Relaxed structures: Pbam Y4C5(100) on Fd-3m LaRu2(100)

2 cells of Y4C5(100) on 3 of LaRu2(100), with [001] along [001]; the film is strained by +4.6% and −3.8% in the plane and −0.2% along its normal. The learned potential PET-MAD placed the film on the substrate, for up to three pairs of terminations. DFT then relaxed up to 6 Å on each side of the interface, with the rest of the substrate held and the rest of the film rigid, and the same atoms of each slab alone.

The interface (40 C, 21 La, 42 Ru and 32 Y atoms), relaxed in r2SCAN+rVV10:
135
Lattice="5.4147 5.4147 0 -10.8293 5.4147 0 0 0 40.32" pbc="T T F"
La -8.135 5.404 6.908
La -2.72 5.404 6.908
La 2.694 5.404 6.908
Ru 0.001 1.438 7.933
Ru -5.425 3.933 7.938
Ru -0.01 3.933 7.938
Ru -5.414 6.853 7.933
Ru 0.001 6.853 7.933
Ru -5.425 9.348 7.938
La -2.71 2.697 8.833
La -8.124 8.112 8.833
La -2.71 8.112 8.833
Ru -9.426 5.405 9.622
Ru -6.807 5.403 9.619
Ru -4.012 5.405 9.622
Ru -1.393 5.403 9.619
Ru 1.403 5.405 9.622
Ru 4.022 5.403 9.619
La 0 2.7 10.733
La -5.415 8.115 10.733
La 0 8.115 10.733
Ru -8.122 4.082 11.665
Ru -2.707 4.082 11.665
Ru 2.708 4.082 11.665
Ru -8.125 6.716 11.663
Ru -2.71 6.716 11.663
Ru 2.704 6.716 11.663
La 0 0 12.558
La -5.415 5.415 12.558
La 0 5.415 12.558
Ru -4.061 2.707 13.515
Ru -1.354 2.707 13.515
Ru 1.354 2.707 13.515
Ru -6.768 8.122 13.515
Ru -4.061 8.122 13.515
Ru -1.354 8.122 13.515
La -8.1 5.384 14.53
La -2.745 5.374 14.512
La 2.834 5.464 14.561
Ru -0.047 3.959 15.382
Ru -5.41 6.693 15.414
Ru 0.101 7.056 15.38
Ru -5.338 9.493 15.427
Ru -0.068 1.434 15.602
Ru -5.366 4.09 15.65
La 2.582 2.626 16.296
La -2.646 8.037 16.32
La -2.639 2.866 16.689
Ru 1.02 5.49 16.999
Ru -1.38 5.554 17.392
Ru -9.438 5.378 17.471
Ru -6.727 5.145 17.632
Ru -0.916 0.483 17.724
Ru -4.322 5.298 17.744
La -5.446 8.064 18.091
Ru 2.588 4.634 18.532
Ru -8.065 6.943 18.923
La 0.13 7.883 18.967
Ru -2.707 9 19.094
Ru -2.724 6.342 19.171
La -0.111 3.693 19.307
Ru -2.258 1.376 19.851
C 2.018 5.278 20.411
Y -10.194 5.734 20.463
Ru -3.311 4.349 20.637
Y -7.521 8.505 20.818
C -2.017 3.014 21.175
Y -6.815 5.076 21.186
C -0.968 2.143 21.366
C 1.37 4.754 21.472
Y -3.849 7.759 21.488
C -4.277 5.203 22.018
C -5.703 9.392 22.207
C -8.394 6.734 22.343
Y 3.443 5.707 22.717
Y 0.762 2.913 22.899
C -4.874 5.878 23.004
C -1.547 7.977 23.004
C -2.398 8.962 23.023
Y -2.709 3.711 23.721
Y 0.06 6.337 23.717
Y -9.464 5.064 23.76
Y -6.621 7.63 23.773
C -1.132 2.097 24.436
C 1.699 4.765 24.487
Y -5.981 4.248 24.703
Y -3.231 6.989 24.745
C 2.58 3.885 24.889
C -0.269 1.245 24.967
C -4.342 2.642 25.328
C -1.634 5.343 25.32
C -3.089 9.518 25.914
Y -0.024 3.713 26.118
Y 2.711 6.442 26.101
C -5.828 6.824 26.082
C -4.903 5.913 26.282
C -2.196 8.621 26.282
Y -3.329 4.335 26.989
Y -0.621 7.043 26.989
Y -10.098 5.689 27.088
Y -7.391 8.396 27.088
C -0.835 1.845 27.796
C 1.873 4.552 27.796
Y -6.79 5.077 27.961
Y -4.082 7.784 27.961
C -1.746 2.756 28.078
C 0.962 5.464 28.078
C -8.398 6.692 28.665
C -5.691 9.4 28.665
C -4.252 5.255 29.285
C -1.544 7.963 29.285
Y 0.803 2.91 29.369
Y 3.51 5.617 29.369
C -5.162 6.161 29.558
C -2.454 8.868 29.558
Y -2.683 3.692 30.323
Y -9.455 5.042 30.306
Y 0.025 6.399 30.323
Y -6.748 7.749 30.306
C -0.211 1.221 31.104
C -1.142 2.157 31.055
C 2.496 3.928 31.104
C 1.565 4.864 31.055
Y -6.015 4.313 31.285
Y -3.307 7.02 31.285
C -4.345 2.646 32.066
C -1.637 5.353 32.066
C -5.659 6.669 32.265
C -2.952 9.377 32.265
Y 0.045 3.677 32.515
Y 2.752 6.384 32.515
C -4.899 5.905 32.936
C -2.192 8.613 32.936
Y -3.272 4.279 33.522
Y -0.565 6.986 33.522

The slab of Fd-3m LaRu2(100) alone (21 La and 42 Ru atoms), relaxed in r2SCAN+rVV10:
63
Lattice="5.4147 5.4147 0 -10.8293 5.4147 0 0 0 25.6" pbc="T T F"
La -8.135 5.404 6.786
La -2.72 5.404 6.786
La 2.694 5.404 6.786
Ru 0.001 1.438 7.811
Ru -5.425 3.933 7.817
Ru -0.01 3.933 7.817
Ru -5.414 6.853 7.811
Ru 0.001 6.853 7.811
Ru -5.425 9.348 7.817
La -2.71 2.697 8.712
La -8.124 8.112 8.712
La -2.71 8.112 8.712
Ru -9.426 5.405 9.501
Ru -6.807 5.403 9.497
Ru -4.012 5.405 9.501
Ru -1.393 5.403 9.497
Ru 1.403 5.405 9.501
Ru 4.022 5.403 9.497
La 0 2.7 10.612
La -5.415 8.115 10.612
La 0 8.115 10.612
Ru -8.122 4.082 11.544
Ru -2.707 4.082 11.544
Ru 2.708 4.082 11.544
Ru -8.125 6.716 11.541
Ru -2.71 6.716 11.541
Ru 2.704 6.716 11.541
La 0 0 12.437
La -5.415 5.415 12.437
La 0 5.415 12.437
Ru -4.061 2.707 13.394
Ru -1.354 2.707 13.394
Ru 1.354 2.707 13.394
Ru -6.768 8.122 13.394
Ru -4.061 8.122 13.394
Ru -1.354 8.122 13.394
La -8.154 5.425 14.432
La -2.741 5.426 14.432
La 2.678 5.425 14.43
Ru -0.062 1.524 15.426
Ru -5.478 6.938 15.424
Ru -0.061 6.941 15.425
Ru -5.427 3.966 15.457
Ru -0.012 3.963 15.455
Ru -5.426 9.377 15.456
La -2.723 2.753 16.306
La 2.692 2.753 16.305
La -2.725 8.165 16.305
Ru -6.449 5.575 17.302
Ru -1.041 5.58 17.3
Ru 4.371 5.578 17.301
Ru -9.533 5.394 17.444
Ru 1.3 5.397 17.442
Ru -4.112 5.396 17.453
Ru -8.041 6.663 18.743
Ru 2.792 6.66 18.75
Ru -2.618 6.668 18.751
Ru -2.337 3.823 18.879
Ru 3.073 3.823 18.882
Ru -2.342 9.243 18.872
La -5.425 2.972 18.971
La -0.014 2.979 18.974
La -5.434 8.389 18.977

The strained slab of Pbam Y4C5(100) alone (40 C and 32 Y atoms), relaxed in r2SCAN+rVV10:
72
Lattice="5.4147 5.4147 0 -10.8293 5.4147 0 0 0 26.88" pbc="T T F"
Y -0.64 2.738 6.951
Y 2.067 5.445 6.951
C 0.963 1.131 7.523
C 3.67 3.839 7.523
Y -3.962 3.351 7.929
Y -1.254 6.059 7.929
C -9.11 5.788 8.207
C -6.403 8.495 8.207
C -2.312 1.704 8.374
C 0.395 4.411 8.374
Y 2.058 2.743 9.198
Y 4.765 5.451 9.198
C -2.831 4.93 9.364
C -3.768 5.851 9.367
C -0.124 7.637 9.364
C -1.061 8.559 9.367
Y -1.272 3.366 10.127
Y 1.435 6.074 10.127
Y -8.055 4.734 10.188
Y -5.348 7.441 10.188
C -9.651 6.323 10.938
C -6.943 9.03 10.938
Y -4.759 4.146 11.083
Y -2.052 6.853 11.083
C 0.265 1.818 11.189
C 2.973 4.525 11.189
C -6.389 5.77 11.825
C -3.682 8.477 11.825
C -2.223 4.316 12.284
C 0.484 7.023 12.284
Y -8.001 7.378 12.514
Y -5.294 10.085 12.514
C -3.108 5.199 12.69
C -0.4 7.906 12.69
Y -7.393 4.066 13.397
Y -4.686 6.773 13.397
Y -0.625 2.711 13.496
Y 2.082 5.418 13.496
C 0.946 1.145 14.204
C 3.653 3.853 14.204
Y -3.944 3.312 14.369
Y -1.237 6.02 14.369
C -8.972 5.649 14.486
C -6.265 8.356 14.486
C -2.329 1.704 15.073
C 0.378 4.411 15.073
C -3.766 5.85 15.693
C -1.059 8.558 15.693
Y 2.01 2.783 15.777
Y 4.718 5.49 15.777
C -2.86 4.94 15.966
C -0.153 7.648 15.966
Y -1.272 3.354 16.714
Y -8.037 4.712 16.732
Y 1.435 6.061 16.714
Y -5.329 7.419 16.732
C 0.322 1.769 17.512
C 3.029 4.476 17.512
C -9.572 6.253 17.464
C -6.864 8.96 17.464
Y -4.708 4.087 17.694
Y -2.001 6.795 17.694
C -6.376 5.757 18.474
C -3.668 8.465 18.474
C -2.352 4.442 18.674
C 0.355 7.15 18.674
Y -8.052 7.44 18.924
Y -5.345 10.147 18.924
C -3.116 5.203 19.344
C -0.409 7.91 19.344
Y -7.45 4.123 19.93
Y -4.742 6.83 19.93

The interface (40 C, 21 La, 42 Ru and 32 Y atoms), relaxed in r2SCAN+rVV10:
135
Lattice="5.4147 5.4147 0 -10.8293 5.4147 0 0 0 40.32" pbc="T T F"
Ru -5.423 4.433 6.835
Ru -0.008 4.433 6.835
Ru -5.423 9.848 6.835
La -2.72 2.785 7.069
La 2.695 2.785 7.069
La -2.72 8.2 7.069
Ru -9.339 5.464 8.344
Ru -6.925 5.47 8.335
Ru -3.924 5.464 8.344
Ru -1.511 5.47 8.335
Ru 1.491 5.464 8.344
Ru 3.904 5.47 8.335
La -0.008 2.683 9.173
La -5.422 8.097 9.173
La -0.008 8.097 9.173
Ru -2.712 1.54 10.224
Ru -2.718 4.03 10.166
Ru 2.697 4.03 10.166
Ru -8.127 6.954 10.224
Ru -2.712 6.954 10.224
Ru -2.718 9.445 10.166
La -5.42 5.4 11.193
La -0.006 5.4 11.193
La -5.42 10.814 11.193
Ru -4.061 2.707 12.159
Ru -1.354 2.707 12.159
Ru 1.354 2.707 12.159
Ru -6.768 8.122 12.159
Ru -4.061 8.122 12.159
Ru -1.354 8.122 12.159
La -8.122 5.415 13.116
La -2.707 5.415 13.116
La 2.707 5.415 13.116
Ru 0 1.354 14.073
Ru -5.415 4.061 14.073
Ru 0 4.061 14.073
Ru -5.415 6.768 14.073
Ru 0 6.768 14.073
Ru -5.415 9.476 14.073
La -8.129 8.067 14.929
La -2.787 2.63 15.104
La -2.586 8.187 15.143
Ru -4.028 5.387 15.833
Ru -1.427 5.455 15.862
Ru 1.33 5.341 15.973
Ru -6.742 5.462 16.007
Ru 4.192 5.198 16.054
Ru -9.545 5.376 16.095
La -0.051 2.552 16.898
La -5.301 7.875 16.918
La -5.327 3.311 17.407
Ru 2.719 4.056 17.761
Ru -8.148 7.019 17.779
Ru 2.808 6.582 17.933
Ru -8.032 4.524 18.031
Ru -3.207 5.635 18.195
La -0.326 5.6 18.235
Ru -2.749 3.369 18.78
Ru -2.79 7.776 19.014
La -5.204 10.378 19.172
Ru 2.443 2.517 20.097
La -6.09 6.283 20.086
Y 2.094 5.571 20.5
Y -0.642 2.81 20.608
Ru -7.746 3.98 20.84
C 3.654 3.958 21.086
C 1.073 1.15 21.151
C -8.828 5.571 21.23
Y -4.034 3.448 21.382
Y -1.666 6.263 21.402
C -6.605 8.349 21.724
C 0.217 4.648 22.126
C -2.412 1.772 22.23
C -1.215 8.639 22.177
Y 4.66 5.548 22.761
Y 1.912 2.924 22.872
C -3.921 5.912 22.923
C -2.998 4.977 23.002
C -0.485 8.01 23.09
Y -1.368 3.47 23.737
Y 1.236 6.277 23.708
Y -8.102 4.794 23.781
Y -5.457 7.552 23.791
C -9.696 6.387 24.428
C -7.047 9.179 24.535
Y -4.814 4.251 24.732
C 2.852 4.669 24.745
Y -2.159 6.907 24.72
C 0.253 1.851 24.885
C -6.461 5.84 25.388
C -3.732 8.567 25.382
C -2.287 4.399 25.878
C 0.445 7.075 26.092
Y -8.1 7.459 26.119
Y -5.352 10.196 26.096
C -3.177 5.282 26.289
C -0.47 7.99 26.289
Y -7.463 4.149 26.996
Y -4.756 6.856 26.996
Y -0.695 2.794 27.095
Y 2.012 5.502 27.095
C 0.876 1.229 27.803
C 3.583 3.936 27.803
Y -4.014 3.396 27.968
Y -1.307 6.103 27.968
C -9.042 5.732 28.084
C -6.335 8.44 28.084
C -2.399 1.787 28.672
C 0.309 4.494 28.672
C -3.836 5.934 29.292
C -1.128 8.641 29.292
Y 1.941 2.866 29.375
Y 4.648 5.574 29.375
C -2.93 5.024 29.564
C -0.223 7.731 29.564
Y -1.342 3.437 30.313
Y -8.106 4.795 30.33
Y 1.366 6.145 30.313
Y -5.399 7.503 30.33
C 0.252 1.853 31.11
C 2.959 4.56 31.11
C -9.641 6.336 31.062
C -6.934 9.043 31.062
Y -4.778 4.171 31.292
Y -2.07 6.878 31.292
C -6.445 5.841 32.072
C -3.738 8.548 32.072
C -2.422 4.526 32.272
C 0.286 7.233 32.272
Y -8.121 7.523 32.522
Y -5.414 10.23 32.522
C -3.186 5.286 32.943
C -0.478 7.994 32.943
Y -7.519 4.206 33.529
Y -4.812 6.913 33.529

The interface (40 C, 21 La, 42 Ru and 32 Y atoms), relaxed in r2SCAN+rVV10:
135
Lattice="5.4147 5.4147 0 -10.8293 5.4147 0 0 0 40.32" pbc="T T F"
La -2.709 2.707 7.149
La 2.706 2.707 7.149
La -2.709 8.122 7.149
Ru 0.001 1.398 7.185
Ru -5.41 3.956 7.185
Ru 0.005 3.956 7.185
Ru -5.413 6.812 7.185
Ru 0.001 6.812 7.185
Ru -5.41 9.371 7.185
Ru -9.313 5.409 8.591
Ru -6.929 5.409 8.583
Ru -3.898 5.409 8.591
Ru -1.514 5.409 8.583
Ru 1.517 5.409 8.591
Ru 3.9 5.409 8.583
La 0.002 2.702 9.676
La -5.412 8.117 9.676
La 0.002 8.117 9.676
Ru -2.706 1.437 10.529
Ru -2.709 3.956 10.536
Ru 2.705 3.956 10.536
Ru -8.12 6.851 10.529
Ru -2.706 6.851 10.529
Ru -2.709 9.371 10.536
La 0 0 11.5
La -5.415 5.415 11.5
La 0 5.415 11.5
Ru -4.061 2.707 12.517
Ru -1.354 2.707 12.517
Ru 1.354 2.707 12.517
Ru -6.768 8.122 12.517
Ru -4.061 8.122 12.517
Ru -1.354 8.122 12.517
La -8.122 5.415 13.474
La -2.707 5.415 13.474
La 2.707 5.415 13.474
Ru -5.452 4.052 14.394
Ru -0.008 6.633 14.378
Ru -5.392 9.578 14.369
Ru -0.014 1.316 14.487
Ru 0.007 3.947 14.502
Ru -5.442 6.889 14.461
La -2.763 2.599 15.304
La 2.68 2.729 15.284
La -2.678 8.231 15.328
Ru -3.88 5.484 16.157
Ru -6.553 5.569 16.269
Ru 0.984 5.317 16.49
Ru 3.996 5.428 16.454
Ru -9.439 5.495 16.499
Ru -1.447 5.32 16.681
La -0.025 8.08 17.233
La -5.313 8.589 17.319
La -0.149 2.288 17.47
Ru 2.415 3.556 17.899
Ru -2.769 3.542 18.083
Ru -7.759 6.681 18.182
Ru -2.619 7.287 18.266
Ru 2.441 6.278 18.374
Ru -7.766 4.256 18.477
La -4.57 5.614 18.739
La -0.4 5.023 19.631
C 2.136 5.856 20.172
Y -9.72 6.157 20.23
Y 3.534 3.629 20.364
La -3.645 2.949 20.728
C -0.47 2.408 20.887
Y -6.595 5.556 21.142
Y -3.525 8.248 21.079
C 1.784 5.442 21.404
C -1.244 3.177 21.626
C -5.334 9.867 21.776
C -8.077 7.201 21.936
C -3.904 5.52 22.471
Y 3.953 6.14 22.586
C -4.716 6.546 22.556
C -1.045 8.352 22.65
Y 1.142 3.364 22.697
C -7.413 3.857 22.701
Y -6.276 8.165 23.41
Y -9.034 5.423 23.464
Y -2.205 4.104 23.642
Y 0.505 6.735 23.584
C 2.123 5.164 24.325
C -0.65 2.509 24.366
Y -5.523 4.643 24.405
Y -2.81 7.391 24.409
C 0.257 1.574 24.562
C 3.007 4.284 24.692
C -3.917 3.026 25.208
C -1.174 5.766 25.184
C -8.051 4.48 25.638
C -5.329 7.188 25.6
Y -2.272 1.429 25.919
Y 0.421 4.141 25.943
C -7.165 3.604 26.057
C -4.457 6.311 26.057
Y -2.883 4.733 26.764
Y -0.176 7.44 26.764
Y -9.653 6.086 26.863
Y -6.945 8.793 26.863
C -0.389 2.242 27.571
C 2.318 4.95 27.571
Y -6.344 5.475 27.736
Y -3.637 8.182 27.736
C -1.3 3.154 27.853
C 1.407 5.861 27.853
C -7.953 7.09 28.44
C -5.245 9.797 28.44
Y 1.249 3.307 29.143
C -3.806 5.653 29.06
Y 3.956 6.015 29.143
C -1.099 8.36 29.06
C -7.423 3.851 29.333
C -4.716 6.559 29.333
Y -2.237 4.09 30.098
Y -9.01 5.44 30.081
Y 0.47 6.797 30.098
Y -6.302 8.147 30.081
C -0.696 2.555 30.83
C 2.011 5.262 30.83
C 0.235 1.618 30.878
C 2.942 4.326 30.878
Y -5.569 4.711 31.06
Y -2.862 7.418 31.06
C -3.899 3.043 31.84
C -1.192 5.751 31.84
C -7.921 4.36 32.04
C -5.214 7.067 32.04
Y -2.217 1.367 32.29
Y 0.491 4.074 32.29
C -7.161 3.596 32.711
C -4.453 6.303 32.711
Y -2.826 4.677 33.297
Y -0.119 7.384 33.297

The slab of Fd-3m LaRu2(100) alone (21 La and 42 Ru atoms), relaxed in r2SCAN+rVV10:
63
Lattice="5.4147 5.4147 0 -10.8293 5.4147 0 0 0 25.6" pbc="T T F"
Ru 0.001 1.398 6.625
La -2.709 2.707 6.59
La 2.706 2.707 6.59
Ru -5.41 3.956 6.625
Ru 0.005 3.956 6.625
Ru -5.413 6.812 6.625
Ru 0.001 6.812 6.625
La -2.709 8.122 6.59
Ru -5.41 9.371 6.625
Ru -9.313 5.409 8.032
Ru -6.929 5.409 8.024
Ru -3.898 5.409 8.032
Ru -1.514 5.409 8.024
Ru 1.517 5.409 8.032
Ru 3.9 5.409 8.024
La 0.002 2.702 9.116
La -5.412 8.117 9.116
La 0.002 8.117 9.116
Ru -2.706 1.437 9.969
Ru -2.709 3.956 9.977
Ru 2.705 3.956 9.977
Ru -8.12 6.851 9.969
Ru -2.706 6.851 9.969
Ru -2.709 9.371 9.977
La 0 0 10.94
La -5.415 5.415 10.94
La 0 5.415 10.94
Ru -4.061 2.707 11.957
Ru -1.354 2.707 11.957
Ru 1.354 2.707 11.957
Ru -6.768 8.122 11.957
Ru -4.061 8.122 11.957
Ru -1.354 8.122 11.957
La -8.122 5.415 12.914
La -2.707 5.415 12.914
La 2.707 5.415 12.914
Ru 0.002 1.296 13.786
Ru -5.484 4.107 13.842
Ru 0.018 4.107 13.772
Ru -0.069 6.798 13.899
Ru -5.401 9.304 13.915
Ru -5.451 6.66 13.952
La -2.751 2.791 14.741
La -8.151 8.017 14.789
La -2.751 8.101 14.804
Ru -9.795 5.19 15.822
Ru 3.977 5.292 15.777
Ru 1.368 5.44 15.85
Ru -1.116 5.641 15.844
Ru -4.088 5.443 15.866
Ru -6.83 5.387 15.962
La -0.083 2.673 16.52
La -5.412 3.075 16.923
La -5.557 7.706 16.985
Ru -2.875 1.595 17.5
Ru -3.028 9.106 17.532
Ru 2.602 3.885 17.61
Ru -2.613 6.446 17.596
Ru -8.623 6.639 17.612
Ru -2.518 3.978 17.703
La 0.367 5.311 18.696
La 4.626 5.344 18.65
La -7.424 5.257 19.258
